Relaxed surfaces of O15P4Sb2 (P-3)

Miller indices refer to the conventional cell with roughly a = 4.7 Å, c = 14.1 Å. A slab's termination, or an adsorbate's site, needn't be the most stable one. Unless it was free, the lattice is the bulk crystal's, which may come from another functional.

A (0001) slab (15 O, 4 P and 2 Sb atoms), relaxed in r2SCAN+rVV10:
21
Lattice="4.8846 0 0 -2.4423 4.2301 0 0 0 26.9337" pbc="T T F"
O 0 2.82 7.102
P 0 2.82 8.542
O 0.803 1.628 9.234
O -1.433 2.721 9.234
O 0.631 4.111 9.234
Sb 2.442 1.41 10.206
O 1.451 0.221 11.509
O 3.968 1.146 11.509
O 1.908 2.863 11.509
P 0 0 11.903
O 0 0 13.467
P 0 0 15.031
O 0.534 1.367 15.425
O -1.525 3.084 15.425
O 0.991 4.009 15.425
Sb 0 2.82 16.728
O 1.812 0.119 17.7
O 3.876 1.509 17.7
O 1.64 2.602 17.7
P 2.442 1.41 18.392
O 2.442 1.41 19.832

A (0001) slab (30 O, 8 P and 4 Sb atoms), relaxed in r2SCAN+rVV10 with the first 22 atoms held:
42
Lattice="4.8846 0 0 -2.4423 4.2301 0 0 0 39.7398" pbc="T T F"
O 0 0 13.467
P 0 0 15.03
O 0.527 1.371 15.423
O -1.518 3.088 15.423
O 0.991 4.001 15.423
Sb 0 2.82 16.733
O 1.79 0.139 17.662
O 3.87 1.481 17.662
O 1.668 2.611 17.662
P 2.442 1.41 18.348
O 2.442 1.41 19.794
O 0 2.82 19.946
P 0 2.82 21.391
O 0.775 1.619 22.078
O -1.427 2.75 22.078
O 0.653 4.091 22.078
Sb 2.442 1.41 23.007
O 1.451 0.229 24.317
O 3.96 1.142 24.317
O 1.915 2.859 24.317
P 0 0 24.709
O 0 0 26.273
O 0 2.82 7.102
P 0 2.82 8.542
O 0.803 1.628 9.234
O -1.433 2.721 9.234
O 0.631 4.111 9.234
Sb 2.442 1.41 10.206
O 1.451 0.221 11.509
O 3.968 1.146 11.509
O 1.908 2.863 11.509
P 0 0 11.903
P 0 0 27.837
O 0.534 1.367 28.231
O -1.525 3.084 28.231
O 0.991 4.009 28.231
Sb 0 2.82 29.534
O 1.812 0.119 30.506
O 3.876 1.509 30.506
O 1.64 2.602 30.506
P 2.442 1.41 31.198
O 2.442 1.41 32.638
